Relaxed structures: Fm-3m BaF2(110) on P2/c ScTaO4(110)

3 cells of BaF2(110) on 2 of ScTaO4(110), with [1-1-2] along [1-10]; the film is strained by −1.2% and −4.4% in the plane and +2.7% along its normal. The learned potential PET-MAD placed the film on the substrate, for up to three pairs of terminations. DFT then relaxed up to 6 Å on each side of the interface, with the rest of the substrate held and the rest of the film rigid, and the same atoms of each slab alone.

The interface (27 Ba, 54 F, 80 O, 20 Sc and 20 Ta atoms), relaxed in r2SCAN+rVV10:
201
Lattice="-0.1221 7.4342 0 -10.2169 0 0 0 0 51.84" pbc="T T F"
O -8.853 0.898 6.627
O -3.745 0.898 6.627
O -8.394 4.347 6.691
O -3.286 4.347 6.691
Sc -8.621 6.354 7.261
Sc -3.513 6.354 7.261
Ta -8.872 2.64 7.371
Ta -3.764 2.64 7.371
O -5.492 3.022 7.784
O -0.383 3.022 7.784
O -6.865 6.916 7.882
O -1.757 6.916 7.882
O -7.984 2.359 9.005
O -2.876 2.359 9.005
O -9.606 6.033 9.018
O -4.498 6.033 9.018
Ta -6.19 6.923 9.607
Ta -1.082 6.923 9.607
Sc -6.192 3.192 9.655
Sc -1.083 3.192 9.655
O -5.337 1.213 9.855
O -0.229 1.213 9.855
O -7.102 5.03 9.89
O -1.994 5.03 9.89
O -9.549 3.717 10.706
O -4.441 3.717 10.706
O -7.835 7.325 10.66
O -2.727 7.325 10.66
Sc -8.721 1.682 10.92
Sc -3.613 1.682 10.92
Ta -8.745 5.409 10.921
Ta -3.637 5.409 10.921
O -5.266 6.382 11.451
O -0.158 6.382 11.451
O -6.998 2.675 11.575
O -1.889 2.675 11.575
O -7.994 5.328 12.649
O -2.885 5.328 12.649
O -9.679 1.627 12.749
O -4.571 1.627 12.749
Ta -6.202 2.616 13.285
Ta -1.094 2.616 13.285
Sc -6.263 6.332 13.285
Sc -1.155 6.332 13.285
O -7.125 0.713 13.522
O -2.017 0.713 13.522
O -5.439 4.335 13.489
O -0.331 4.335 13.489
O -7.834 2.98 14.348
O -2.725 2.98 14.348
O -9.642 6.793 14.381
O -4.533 6.793 14.381
Ta -8.757 1.078 14.586
Ta -3.648 1.078 14.586
Sc -8.818 4.796 14.585
Sc -3.709 4.796 14.585
O -5.28 2.066 15.121
O -0.171 2.066 15.121
O -7.087 5.8 15.221
O -1.979 5.8 15.221
O -7.994 0.995 16.315
O -2.885 0.995 16.315
O -9.802 4.729 16.415
O -4.693 4.729 16.415
Sc -6.263 1.999 16.951
Sc -1.155 1.999 16.951
Ta -6.324 5.717 16.95
Ta -1.216 5.717 16.95
O -5.439 0.002 17.155
O -0.331 0.002 17.155
O -7.247 3.815 17.188
O -2.139 3.815 17.188
O -9.642 2.46 18.047
O -4.533 2.46 18.047
O -7.956 6.082 18.014
O -2.848 6.082 18.014
Sc -8.818 0.463 18.251
Sc -3.709 0.463 18.251
Ta -8.879 4.179 18.251
Ta -3.77 4.179 18.251
O -5.402 5.168 18.787
O -0.293 5.168 18.787
O -7.087 1.467 18.887
O -1.979 1.467 18.887
O -8.078 4.134 19.945
O -2.982 4.124 19.953
O -9.823 0.396 20.122
O -4.715 0.385 20.103
Ta -6.34 1.363 20.623
Ta -1.231 1.371 20.623
Sc -6.356 5.154 20.607
Sc -1.265 5.153 20.594
O -5.546 3.062 20.811
O -0.448 3.08 20.818
O -7.398 6.901 20.914
O -2.275 6.919 20.893
O -7.987 1.746 21.659
O -2.875 1.759 21.663
O -4.648 5.587 21.731
Sc -8.892 3.578 21.809
O -9.795 5.592 21.775
Sc -3.798 3.589 21.862
Ta -9.024 7.324 22.025
Ta -3.906 7.317 21.98
O -7.137 4.457 22.438
O -2.052 4.524 22.443
O -5.472 0.765 22.54
O -0.368 0.783 22.588
O -4.59 3.564 23.698
O -9.513 3.663 23.693
O -8.302 7.323 23.745
O -3.253 7.342 23.73
Ta -0.997 4.282 23.973
Ta -6.311 4.037 24.056
Sc -6.388 0.447 24.381
Sc -1.391 0.494 24.425
O -6.963 2.437 24.777
O -1.716 2.768 24.777
O -1.001 5.938 24.829
O -6.233 5.71 24.895
F -6.12 0.55 26.409
F -1.061 0.764 26.43
Ba -8.733 0.908 27.137
Ba -2.132 3.302 27.336
F -4.707 3.23 27.414
Ba -5.473 5.674 27.413
F -9.815 3.165 27.519
F -2.932 5.713 27.485
F -7.978 6.032 27.647
F -7.955 1.99 29.408
F -9.821 7.17 29.417
F -2.786 2.014 29.513
Ba -8.913 4.562 29.487
Ba -2.133 6.964 29.541
Ba -5.408 2.075 29.58
F -6.296 4.511 29.645
F -1.293 4.51 29.603
F -4.77 7.036 29.558
Ba -8.838 0.826 31.722
F -6.239 0.843 31.793
F -1.219 0.789 31.786
F -9.652 3.306 31.767
F -4.64 3.272 31.776
Ba -2.038 3.285 31.792
F -8.14 5.781 31.768
Ba -5.528 5.779 31.802
F -2.919 5.789 31.767
F -8.047 2.045 34.017
Ba -5.448 2.057 34.016
F -2.85 2.073 34.017
Ba -8.895 4.535 34.016
F -1.276 4.523 34.017
F -6.297 4.551 34.017
F -9.743 7.029 34.017
F -4.723 7.001 34.017
Ba -2.124 7.013 34.016
Ba -8.834 0.818 36.251
F -6.236 0.834 36.252
F -1.215 0.806 36.252
F -9.682 3.312 36.252
F -4.662 3.284 36.252
Ba -2.063 3.296 36.251
F -8.108 5.762 36.252
Ba -5.509 5.774 36.251
F -2.912 5.79 36.252
F -8.047 2.045 38.487
Ba -5.448 2.057 38.486
F -2.85 2.073 38.487
Ba -8.895 4.535 38.486
F -1.276 4.523 38.487
F -6.297 4.551 38.487
F -9.743 7.029 38.487
F -4.723 7.001 38.487
Ba -2.124 7.013 38.486
Ba -8.834 0.819 40.714
F -6.228 0.84 40.74
F -1.222 0.802 40.74
F -9.674 3.318 40.74
F -4.668 3.28 40.74
Ba -2.064 3.297 40.714
F -8.114 5.759 40.74
Ba -5.51 5.775 40.714
F -2.904 5.796 40.74
F -8.053 2.034 42.961
Ba -5.449 2.058 43.026
F -2.843 2.086 42.963
Ba -8.896 4.536 43.026
F -1.283 4.512 42.961
F -6.289 4.564 42.963
F -9.736 7.043 42.963
F -4.729 6.99 42.961
Ba -2.125 7.014 43.026
Ba -8.834 0.818 45.091
Ba -2.063 3.296 45.091
Ba -5.51 5.774 45.091
F -6.274 0.752 45.163
F -1.176 0.884 45.173
F -9.72 3.23 45.163
F -4.623 3.362 45.173
F -2.95 5.708 45.163
F -8.069 5.84 45.173

The strained slab of Fm-3m BaF2(110) alone (27 Ba and 54 F atoms), relaxed in r2SCAN+rVV10:
81
Lattice="-0.1221 7.4342 0 -10.2169 0 0 0 0 32" pbc="T T F"
F -6.281 0.754 7.087
F -1.183 0.889 7.079
F -9.728 3.232 7.086
F -4.629 3.366 7.079
F -2.958 5.711 7.087
F -8.075 5.843 7.078
Ba -8.84 0.821 7.159
Ba -2.07 3.299 7.159
Ba -5.516 5.778 7.159
Ba -5.456 2.062 9.226
Ba -8.902 4.539 9.225
Ba -2.132 7.016 9.225
F -8.061 2.038 9.291
F -2.85 2.089 9.289
F -1.289 4.515 9.29
F -6.297 4.568 9.289
F -9.743 7.045 9.289
F -4.736 6.993 9.291
Ba -8.841 0.821 11.539
F -6.236 0.842 11.514
F -1.228 0.805 11.513
F -9.681 3.32 11.514
F -4.675 3.283 11.513
Ba -2.07 3.299 11.539
F -8.121 5.761 11.513
Ba -5.517 5.777 11.539
F -2.911 5.797 11.514
F -8.054 2.047 13.766
Ba -5.455 2.06 13.765
F -2.857 2.075 13.766
Ba -8.902 4.538 13.765
F -1.283 4.525 13.766
F -6.304 4.553 13.766
F -9.75 7.031 13.766
F -4.73 7.003 13.766
Ba -2.131 7.016 13.765
Ba -8.841 0.821 16
F -6.243 0.836 16.001
F -1.222 0.808 16.001
F -9.689 3.314 16.001
F -4.669 3.286 16.001
Ba -2.07 3.299 16
F -8.115 5.764 16.001
Ba -5.516 5.777 16
F -2.919 5.792 16.001
F -8.054 2.047 18.236
Ba -5.455 2.06 18.235
F -2.857 2.075 18.236
Ba -8.902 4.538 18.235
F -1.283 4.525 18.236
F -6.304 4.553 18.236
F -9.75 7.031 18.236
F -4.73 7.003 18.236
Ba -2.131 7.016 18.235
Ba -8.841 0.821 20.463
F -6.235 0.842 20.489
F -1.229 0.805 20.489
F -9.681 3.32 20.489
F -4.675 3.283 20.489
Ba -2.071 3.299 20.463
F -8.121 5.761 20.489
Ba -5.517 5.777 20.463
F -2.911 5.798 20.489
F -8.06 2.036 22.71
F -2.85 2.089 22.712
F -1.29 4.514 22.71
F -6.296 4.567 22.712
F -9.743 7.045 22.712
F -4.736 6.992 22.71
Ba -5.456 2.06 22.774
Ba -8.903 4.538 22.774
Ba -2.132 7.016 22.774
Ba -8.841 0.82 24.84
Ba -2.07 3.298 24.84
Ba -5.517 5.777 24.84
F -6.281 0.754 24.912
F -1.183 0.886 24.922
F -9.728 3.232 24.912
F -4.63 3.364 24.922
F -2.957 5.71 24.912
F -8.076 5.842 24.922
